Relaxed structures: amorphous La60Hf23Sc17 oxynitride with 50% N

A learned potential made each cell by melting and quenching, and DFT then relaxed it at 0 K.

A cell of the glass, with its volume free (Hf10La27N29O29Sc8), relaxed in r2SCAN+rVV10:
103
Lattice="12.113 0 0 0 12.113 0 0 0 12.113" pbc="T T T"
O 6.857 6.14 0.176
Sc 11.895 7.49 0.226
O 5.514 3.547 0.266
N 9.826 3.67 0.277
O 1.809 2.505 0.718
La 7.722 2.545 0.663
O 7.683 8.852 0.808
La 11.652 2.143 1.098
La 9.074 5.652 1.223
La 6.656 11.155 1.186
N 11.001 8.978 1.34
N 3.795 5.869 1.515
N 11.003 12.022 1.724
La 3.224 0.998 1.805
N 0.494 6.064 1.812
La 5.771 7.645 1.983
Hf 5.177 4.407 2.222
Sc 9.184 8.87 2.327
N 8.069 1.28 2.57
O 7.306 4.138 2.617
O 2.086 11.355 2.613
O 5.055 11.812 2.621
Hf 2.263 6.518 2.726
N 8.138 10.51 2.92
La 0.241 10.087 3.014
Hf 9.463 12.014 3.057
N 4.379 2.842 3.239
O 7.967 7.509 3.292
N 11.532 3.001 3.548
Hf 11.781 5.071 3.52
N 9.679 5.23 3.453
O 2.178 8.382 3.462
N 5.686 5.949 3.577
La 9.135 2.96 4.002
O 5.486 8.883 3.967
Hf 7.67 5.714 4.089
O 10.301 9.23 4.139
La 3.6 10.351 4.147
La 6.008 1.226 4.285
N 2.071 5.228 4.252
Sc 3.039 3.452 4.704
N 10.127 0.389 4.915
Sc 11.909 1.631 5.052
La 7.802 9.547 5.09
O 1.824 1.965 5.2
N 11.624 6.118 5.282
La 4.951 7.142 5.527
Sc 10.822 7.943 5.556
O 1.765 11.134 5.613
N 4.784 11.872 5.634
N 7.643 2.269 5.984
N 7.453 5.587 6.135
La 1.666 6.646 6.162
O 4.085 3.08 6.495
O 3.233 8.736 6.477
Hf 9.075 0.949 6.598
N 10.871 2.319 6.722
O 9.216 8.288 6.706
La 3.006 0.88 6.848
La 10.732 4.704 6.881
N 0.138 8.571 6.929
N 7.982 11.216 6.938
N 6.357 8.289 7.027
Hf 1.643 9.948 7.157
La 6.262 3.704 7.262
O 3.841 5.956 7.317
La 5.638 10.626 7.28
Hf 7.836 6.94 7.59
La 10.241 10.237 7.926
N 0.648 5.348 7.985
N 0.306 11.164 8.308
O 9.713 6.192 8.523
La 2.747 4.23 8.553
O 9.597 0.536 8.652
O 2.007 1.814 8.724
La 11.803 1.359 8.793
La 4.489 7.646 8.893
O 5.29 0.367 9.026
N 3.085 10.246 8.964
La 11.851 7.327 9.136
N 6.725 6.452 9.342
O 6.076 3.433 9.615
La 7.664 11.861 9.67
O 9.136 9.972 10.023
Sc 1.27 10.657 10.069
Hf 4.402 11.165 10.224
N 3.997 5.883 10.312
La 10.823 4.593 10.491
O 5.948 9.877 10.473
O 3.381 3.114 10.586
O 0.198 2.922 10.669
Hf 5.818 5.177 10.735
Sc 5.112 2.003 10.823
La 7.974 8.016 10.842
N 0.228 9.048 10.805
Sc 1.981 1.688 10.894
O 0.467 0.143 11.026
O 0.549 6.007 10.978
N 3.618 0.397 11.502
O 10.093 6.781 11.519
N 6.794 0.762 11.565
La 10.804 10.654 11.847
La 2.372 4.863 11.949

A cell of the glass, with its volume free (Hf10La27N29O29Sc8), relaxed in r2SCAN+rVV10:
103
Lattice="12.0554 0 0 0 12.0554 0 0 0 12.0554" pbc="T T T"
La 11.486 5.046 0.209
N 4.662 0.561 0.281
Hf 9.498 1.15 0.274
Sc 5.094 8.328 0.259
N 10.807 2.715 0.413
Hf 8.31 7.278 0.364
Sc 6.526 11.404 0.386
La 1.436 8.377 0.541
La 10.172 10.067 0.465
N 9.165 5.538 0.89
Hf 2.964 11.462 0.974
N 1.565 0.822 1.431
La 4.869 5.574 1.396
O 3.958 3.416 1.549
N 8.092 1.888 1.606
N 1.039 3.77 1.609
O 11.662 8.974 1.873
La 5.742 1.898 1.968
N 8.826 8.469 1.971
N 10.255 12.04 1.991
Hf 2.406 2.466 2.309
O 12.038 6.345 2.29
N 5.686 7.87 2.332
N 2.563 9.927 2.316
N 6.77 11.231 2.439
La 8.711 3.982 2.607
Sc 10.494 7.585 2.927
Sc 7.169 9.281 2.906
Sc 8.469 0.222 3.007
O 6.322 4.425 3.038
La 11.45 1.88 3.172
Hf 1.195 5.049 3.275
O 3.075 5.679 3.323
La 0.395 10.394 3.526
O 4.107 1.689 3.639
La 4.094 9.043 3.931
N 1.729 3.05 4.145
O 9.345 6.123 4.187
La 7.014 6.497 4.177
N 9.97 3.195 4.476
O 0.461 0.432 4.627
La 4.278 4.002 4.58
O 11.04 8.628 4.575
O 8.561 0.305 4.977
N 6.971 8.76 4.974
La 2.851 0.704 5.238
N 0.394 5.262 5.269
O 4.243 10.925 5.476
Hf 10.399 5.036 5.563
O 1.311 10.004 5.728
O 5.769 5.108 5.886
O 3.496 7.916 5.871
Sc 1.362 3.518 6.065
La 0.571 7.575 6.087
Sc 8.874 1.971 6.163
La 6.551 11.301 6.238
La 9.06 8.654 6.348
N 3.295 2.821 6.59
O 6.908 1.613 6.801
La 11.909 11.911 6.882
N 10.489 6.662 7.004
La 5.535 7.141 7.01
O 9.395 3.981 7.071
O 0.57 2.255 7.365
La 3.023 9.674 7.355
N 10.034 1.127 7.614
La 5.5 3.12 7.818
N 7.781 7.412 7.823
O 8.097 10.344 7.759
O 5.25 10.349 8.143
Hf 8.779 5.595 8.218
O 1.307 7.941 8.286
Sc 2.212 1.803 8.54
N 1.848 11.769 8.452
O 11.195 10.359 8.604
La 10.853 2.885 8.998
N 7.001 4.747 8.982
N 4.751 7.393 9.128
O 4.213 1.652 9.245
La 9.228 11.772 9.234
O 3.958 4.626 9.509
La 11.098 7.669 9.521
La 6.919 8.92 9.531
La 2.603 6.545 9.692
N 9.941 5.188 9.83
La 4.221 11.448 9.983
Hf 5.644 5.671 10.142
Hf 0.587 10.937 10.075
N 1.354 2.568 10.314
O 8.964 1.922 10.374
N 11.349 0.177 10.997
O 0.602 6.652 10.979
O 9.169 8.361 10.957
La 8.122 3.953 11.144
O 11.937 9.297 11.059
La 3.802 2.916 11.19
N 5.675 9.983 11.347
N 2.312 10.635 11.325
N 6.489 7.03 11.537
O 8.382 11.516 11.57
N 5.766 4.184 11.671
Hf 0.432 1.68 11.888
O 3.449 7.089 12.009

A cell of the glass, with its volume free (Hf11La26N29O28Sc7), relaxed in r2SCAN+rVV10:
101
Lattice="11.8183 0 0 0 11.8183 0 0 0 11.8183" pbc="T T T"
O 8.69 10.749 0.332
N 8.299 2.002 0.394
N 6.576 4.944 0.486
La 3.605 7.888 0.51
N 10.835 3.981 0.596
O 1.206 7.412 0.634
O 0.235 10.375 0.706
O 3.31 0.629 0.826
O 4.814 2.705 0.874
N 8.933 6.895 0.889
N 6.055 8.129 0.928
Sc 7.864 0.329 1.585
N 5.926 11.49 1.624
Hf 7.046 6.57 1.73
La 1.318 0.231 1.772
La 4.265 4.677 1.915
La 10.31 9.926 1.947
N 10.814 1.49 2.061
N 1.451 4.621 2.234
Hf 4.715 1.195 2.458
Hf 11.546 3.507 2.472
Sc 9.844 6.494 2.752
N 3.344 8.802 2.829
La 5.691 9.589 2.995
La 1.439 7.394 3.144
La 8.247 3.419 3.209
O 6.079 5.324 3.33
O 10.883 8.072 3.276
O 9.014 11.464 3.271
N 6.474 1.929 3.522
N 3.611 2.872 3.554
N 8.07 7.125 3.595
N 10.373 4.621 3.675
O 0.125 10.91 3.719
N 3.625 11.806 3.788
Hf 10.767 0.792 4.049
O 3.167 5.825 4.137
N 0.694 2.261 4.249
Hf 2.032 4.099 4.182
Sc 3.055 9.934 4.676
La 9.121 8.937 5.024
La 7.472 0.427 5.092
Hf 2.548 1.175 5.115
La 5.211 3.455 5.079
Hf 6.967 6.165 5.084
N 9.551 2.073 5.156
N 7.008 10.01 5.18
N 1.6 8.41 5.38
O 7.572 4.34 5.46
Sc 11.074 3.675 5.592
Sc 3.598 7.05 5.755
Sc 0.379 10.182 5.829
N 1.064 4.789 5.947
O 4.356 8.904 5.937
O 5.205 5.837 6.086
N 10.291 11.177 6.064
N 2.066 11.299 6.171
N 3.612 2.341 6.483
O 7.734 7.349 6.521
La 0.55 6.953 6.88
N 10.449 8.362 6.859
Hf 9.881 1.035 7.084
O 10.109 4.728 7.223
O 11.505 2.296 7.336
La 6.404 9.288 7.264
N 7.729 1.283 7.521
O 2.84 6.852 7.641
La 8.003 3.553 7.743
La 2.794 4.291 7.792
La 2.947 9.527 8.103
La 9.293 6.846 8.241
La 4.923 1.231 8.273
Hf 10.325 9.926 8.29
N 0.6 9.954 8.45
O 5 10.707 8.53
Hf 11.245 3.861 8.8
N 10.31 0.091 8.896
O 8.138 9.908 8.875
La 0.793 0.675 8.954
O 4.366 3.486 9.384
N 1.342 3.715 9.547
O 3.105 0.706 9.677
O 7.494 6.785 9.743
N 9.876 2.826 9.8
O 7.093 3.843 9.815
O 10.931 5.672 9.767
La 8.244 0.399 9.915
O 10.215 8.582 9.88
La 5.504 5.518 10.241
O 5.974 1.085 10.417
N 3.045 9.258 10.573
La 0.59 9 10.772
La 2.918 2.53 11.063
La 8.045 8.666 11.086
La 8.915 4.925 11.209
La 4.557 11.113 11.187
O 0.576 1.34 11.377
Sc 6.5 2.757 11.554
La 0.912 5.308 11.579
O 3.451 5.484 11.618
Hf 10.5 2.1 11.803

A cell of the glass, with its volume free (Hf10La27N28O29Sc7), relaxed in r2SCAN+rVV10:
101
Lattice="11.9031 0 0 0 11.9031 0 0 0 11.9031" pbc="T T T"
La 5.242 6.202 0.02
Sc 5.952 9.579 0.143
La 11.755 4.876 0.361
O 0.807 1.555 0.512
La 3.112 2.753 0.519
La 6.454 1.117 0.659
Sc 8.241 7.459 0.841
O 9.868 6.032 1.187
N 8.67 11.9 1.164
O 4.147 4.847 1.536
N 0.861 7.096 1.544
N 1.602 10.347 1.543
N 9.751 9.081 1.588
O 6.521 8.116 1.692
O 5.886 10.914 1.747
N 10.407 2.901 1.911
O 7.026 5.38 1.899
O 1.419 3.795 1.965
Hf 11.387 10.488 1.971
N 4.668 2.018 2.186
Hf 5.723 3.752 2.533
Sc 10.687 7.511 2.485
Hf 0.282 2.074 2.601
Hf 1.735 8.658 2.579
N 7.531 2.676 2.749
Sc 9.187 1.205 2.763
La 2.515 5.649 2.872
La 3.963 11.771 2.867
La 7.74 10.166 3.002
N 11.158 0.26 3.075
La 9.059 4.487 3.142
O 2.059 1.001 3.352
N 3.482 8.003 3.481
La 6.578 6.932 3.703
N 0.038 9.054 3.689
N 8.993 7.125 3.836
O 8.158 0.16 4.222
N 5.302 4.611 4.392
O 0.457 2.628 4.579
La 2.923 2.599 4.901
N 6.392 9.188 4.859
La 0.831 11.565 5.009
N 4.667 1.034 5.09
Hf 4.348 8.843 5.106
N 2.093 5.433 5.199
La 6.865 1.759 5.283
O 9.212 4 5.459
La 10.166 8.509 5.577
La 11.662 4.564 5.748
N 3.105 10.325 5.783
Hf 4.011 5.362 5.89
La 1.573 7.77 6.073
N 4.22 7.297 6.439
O 2.222 0.981 6.609
N 11.448 6.881 6.564
Hf 7.066 9.847 6.699
Hf 4.143 0.054 6.771
La 7.676 4.997 6.772
O 0.311 10.141 6.818
O 6.3 11.675 6.994
N 8.998 9.884 7.151
N 3.713 4.035 7.355
N 7.294 2.917 7.715
N 0.097 4.193 7.999
O 6.598 8.437 7.995
Sc 2.078 10.063 8.016
N 9.156 5.682 8.419
O 4.121 10.302 8.367
Sc 11.097 6.353 8.536
La 9.854 3.234 8.612
N 1.992 8.099 8.622
La 1.54 1.884 8.682
La 10.788 10.71 8.686
N 4.298 1.148 8.753
La 2.161 5.289 8.884
La 4.455 7.953 8.852
O 11.157 1.241 9.044
La 7.246 0.601 9.056
La 5.11 3.411 9.097
La 8.337 7.811 9.381
O 10.689 8.343 9.548
N 1.81 11.197 9.722
O 4.453 5.734 9.808
O 9.029 11.374 10.022
Hf 3.97 11.561 10.008
O 2.526 3.396 10.201
O 0.421 6.16 10.357
O 8.055 2.019 10.737
O 5.902 11.319 10.748
O 10.32 3.697 10.843
La 0.768 8.373 10.853
O 7.512 6.274 11.16
O 4.577 8.433 11.221
N 7.803 8.977 11.39
La 10.395 1.379 11.497
O 5.818 3.515 11.725
N 11.309 10.837 11.737
La 8.136 4.156 11.771
Hf 9.226 10.379 11.807
Sc 1.442 11.632 11.803
O 3.447 0.408 11.869

A cell of the glass, with its volume free (Hf10La27N29O29Sc8), relaxed in r2SCAN+rVV10:
103
Lattice="12.01 0 0 0 12.01 0 0 0 12.01" pbc="T T T"
La 4.348 11.438 0.012
O 6.798 7.024 0.076
O 10.094 4.605 0.151
N 3.937 8.893 0.193
La 3.426 5.632 0.269
N 6.191 0.942 0.354
N 9.438 1.549 0.371
N 2.489 1.778 1.4
La 7.596 9.429 1.433
Sc 7.808 0.837 1.525
Hf 10.915 9.317 1.526
N 11.313 7.128 1.607
N 11.585 11.333 1.787
Sc 1.755 11.693 1.84
Sc 6.504 6.282 1.909
La 4.846 2.443 2.02
N 1.374 9.177 1.961
La 9.518 3.432 2.229
O 5.109 4.927 2.339
O 2.603 6.415 2.473
O 3.672 11.182 2.542
La 3.824 8.888 2.636
N 9.324 8.831 2.715
O 8.023 5.339 2.768
Hf 0.885 7.399 2.787
O 6.128 7.961 2.915
N 7.42 2.28 2.953
N 8.039 11.325 3.072
La 1.517 2.773 3.285
O 11.106 4.498 3.389
Hf 11.365 0 3.645
La 9.798 6.665 3.651
N 1.251 0.578 3.87
N 10.164 1.668 4.07
N 3.844 2.908 4.233
La 3.601 5.204 4.276
Hf 8.291 0.935 4.395
Hf 9.05 9.952 4.538
La 6.868 4.059 4.573
N 0.015 7.355 4.702
N 11.043 10.434 4.883
La 3.114 11.572 5.038
O 1.473 4.382 5.156
N 3.843 9.299 5.174
La 10.933 3.513 5.463
O 8.941 4.708 5.57
O 5.43 5.732 5.579
La 5.965 8.151 5.564
N 8.343 8.343 5.661
O 7.175 1.989 5.815
N 8.51 11.451 5.97
Sc 0.845 6.029 6.096
Hf 0.125 9.034 6.08
Sc 6.747 0.223 6.828
N 1.553 10.506 6.83
O 4.647 0.304 6.883
La 3.556 2.51 6.976
N 1.64 7.582 7.148
Hf 3.116 8.965 7.133
O 11.454 5.192 7.225
La 9.379 6.641 7.235
La 10.746 11.842 7.222
N 10.652 8.92 7.381
O 10.387 2.239 7.474
O 6.401 10.302 7.528
O 4.794 7.852 7.624
Sc 8.344 9.608 7.584
La 8.021 3.239 7.841
N 1.675 1.373 7.975
O 2.447 4.417 8.027
La 5.124 5.568 8.043
O 5.454 3.272 8.104
N 7.489 5.532 8.294
La 0.36 3.185 8.506
O 6.846 0.809 8.745
Hf 1.791 11.435 8.671
O 9.266 10.989 8.8
Hf 5.029 11.355 8.837
O 8.421 8.169 9.044
N 3.445 10.076 8.958
La 1.696 6.364 9.3
O 11.956 11.062 9.302
La 10.7 8.881 9.754
O 4.091 0.849 9.944
N 8.205 3.383 10.138
O 3.912 6.352 10.089
O 10.597 6.415 10.051
La 5.274 8.346 10.287
La 5.879 2.475 10.434
O 11.714 2.189 10.521
La 8.333 5.984 10.475
N 6.027 10.558 10.495
La 8.016 11.66 10.514
O 0.729 7.921 10.941
Hf 9.908 2.96 11.085
La 2.21 2.344 11.262
N 1.382 4.913 11.351
La 11.38 11.962 11.535
N 1.764 11.381 11.705
O 4.279 3.497 11.804
Sc 11.649 6.043 11.806
Sc 1.923 9.262 11.881
N 9.745 9.892 11.949

A cell of the glass, with its volume free (Hf10La27N29O29Sc8), relaxed in r2SCAN+rVV10:
103
Lattice="11.9707 0 0 0 11.9707 0 0 0 11.9707" pbc="T T T"
La 3.451 9.201 0.232
O 8.629 2.716 0.298
La 5.482 4.974 0.344
Sc 9.908 1.018 0.43
O 1.34 8.067 0.418
N 7.971 9.039 0.431
La 6.492 10.752 0.535
Hf 2.244 5.943 0.562
N 7.679 5.957 0.552
O 3.969 11.681 0.628
Hf 9.814 9.918 0.728
La 11.067 6.694 0.855
N 2.949 4.017 1.017
O 10.644 4.381 1.033
La 1.111 11.912 0.978
Sc 3.641 2.067 1.103
O 3.97 6.917 1.143
Hf 6.811 1.919 1.162
N 8.536 11.834 1.438
O 11.344 1.611 1.702
Hf 8.645 4.498 1.671
N 6.686 3.683 2.04
O 2.179 10.182 2.123
N 0.986 6.001 2.244
N 5.344 9.376 2.23
La 0.8 3.591 2.297
N 10.749 8.981 2.268
La 7.777 7.805 2.436
N 5.859 0.837 2.592
O 9.457 6.189 2.733
O 2.294 1.255 2.77
Sc 4.568 7.62 2.925
La 1.155 8.368 2.98
La 4.096 11.313 3.154
Sc 7.335 11.463 3.497
O 9.031 3.709 3.607
O 6.045 6.543 3.775
Sc 10.319 10.096 3.913
O 8.359 9.692 4.022
La 10.176 1.764 4.065
La 6.673 2.798 4.262
N 3.134 7.976 4.299
N 11.691 11.675 4.42
Hf 1.321 0.939 4.598
N 8.12 0.915 4.674
N 0.648 2.879 4.697
La 10.193 5.466 4.827
O 5.913 10.904 4.91
O 2.817 11.899 5.523
Hf 6.311 6.176 5.695
O 10.636 9.328 5.711
La 2.552 6.182 5.793
La 4.338 9.381 5.886
O 6.888 4.272 6.031
N 8.407 6.519 6.028
O 5.161 1.932 6.129
La 8.357 8.811 6.4
O 0.303 5.487 6.474
N 10.082 3.54 6.559
O 6.001 7.944 6.643
La 6.914 0.24 6.659
Hf 11.195 11.181 6.658
Hf 0.101 3.322 6.769
N 4.576 5.281 6.77
N 11.701 1.201 6.988
Sc 3.736 0.781 7.138
O 9.299 11.571 7.233
N 3.049 7.821 7.36
Hf 5.536 3.518 7.481
Sc 9.588 1.734 7.623
N 7.52 2.296 7.805
N 4.832 11.054 7.758
La 8.542 4.829 7.864
La 2.196 9.79 8.498
N 11.769 10.587 8.51
O 2.449 0.329 8.59
O 4.302 2.363 8.69
La 4.641 6.785 8.726
N 0.675 3.52 8.827
N 7.857 9.151 8.764
La 0.205 6.223 8.877
O 6.342 4.663 9.05
Hf 6.074 10.074 9.11
La 0.388 0.836 9.425
O 1.147 8.131 9.6
La 9.452 10.818 9.585
N 9.79 1.54 9.731
N 9.984 5.596 9.672
La 7.318 2.108 10.037
La 2.649 3.647 10.158
O 4.788 9.015 10.197
N 6.705 11.676 10.155
La 4.057 0.419 10.363
O 3.593 5.728 10.591
La 8.399 7.411 10.643
La 10.787 3.749 10.725
Sc 0.3 9.315 10.912
O 1.987 10.607 10.854
O 0.783 5.325 11.191
N 10.399 8.565 11.179
O 2.207 1.655 11.502
N 11.066 11.333 11.669
N 5.312 2.335 11.796
